BeCu2SiS4 (Amm2)

BeCu2SiS4 was derived from BeCu2SiSe4 (I-42m; itself a constructed crystal) by rearranging the Be and Si atoms into a pattern of space group Amm2, then replacing Se by S.

How was it computed?
r2SCAN: meta-GGA DFT (VASP), gave the structure
HSE06: hybrid DFT (VASP), at the r2SCAN geometry
PBEsol: plane-wave DFT (GPAW), relaxed for itself

Computing times, on virtual CPUs of a shared Intel Xeon server
Method | k-points | One run
r2SCAN (VASP) | 11×7×7 | not given
r2SCAN (GPAW) | 11×7×7 | 3.6 min on 8 CPUs
PBEsol (GPAW) | 11×7×7 | 4.1 min on 2 CPUs
SCAN (VASP) | 11×7×7 | not given
rMS-RPBEl (VASP) | 11×7×7 | not given
HSE06 (VASP) | 6×4×4 | not given
HSE03 (VASP) | 6×4×4 | not given
One run is the wall time to compute the 8-atom cell from scratch, at fixed geometry with those k-points, plus any analysis of its bands, orbitals and charges, which differs between methods.

The formation energy's elemental references include the S8 molecule.

Where are the atoms?
data_BeCu2SiS4
_symmetry_space_group_name_H-M 'Amm2'
_symmetry_Int_Tables_number 38
_cell_length_a 3.538
_cell_length_b 7.118
_cell_length_c 10.571
_cell_angle_alpha 90
_cell_angle_beta 90
_cell_angle_gamma 90
loop_
_atom_site_label
_atom_site_fract_x
_atom_site_fract_y
_atom_site_fract_z
Be1 0 0 0.9885
Si1 0 0 0.5091
Cu1 0.5 0.2642 0.2509
S1 0 0.2477 0.1157
S2 0.5 0 0.379
S3 0.5 0 0.8901

Be has 4 S at 2.05 to 2.22 Å; Cu has 4 S at 2.23 to 2.32 Å; Si has 4 S at 2.12 to 2.24 Å.

What does the calculation predict?
Property | r2SCAN | HSE06 | PBEsol
Band gap (eV) | 0.52 | 1.24 | 0.15
Formation energy (eV/atom) | −0.662 | n/a | −0.585
Volume per atom (Å³) | 16.64 | n/a | 16.45
Harmonic-mean electron mass (m_e) | 0.318 | n/a | n/a
Harmonic-mean hole mass (m_e) | 0.61 | n/a | n/a

In r2SCAN the gap is direct; the valence edge is mainly Cu d and S p.

What is known of its stability?
At 0 K, the machine-learned potential PET-MAD-S 1.6 finds no imaginary vibration in a supercell of 64 atoms.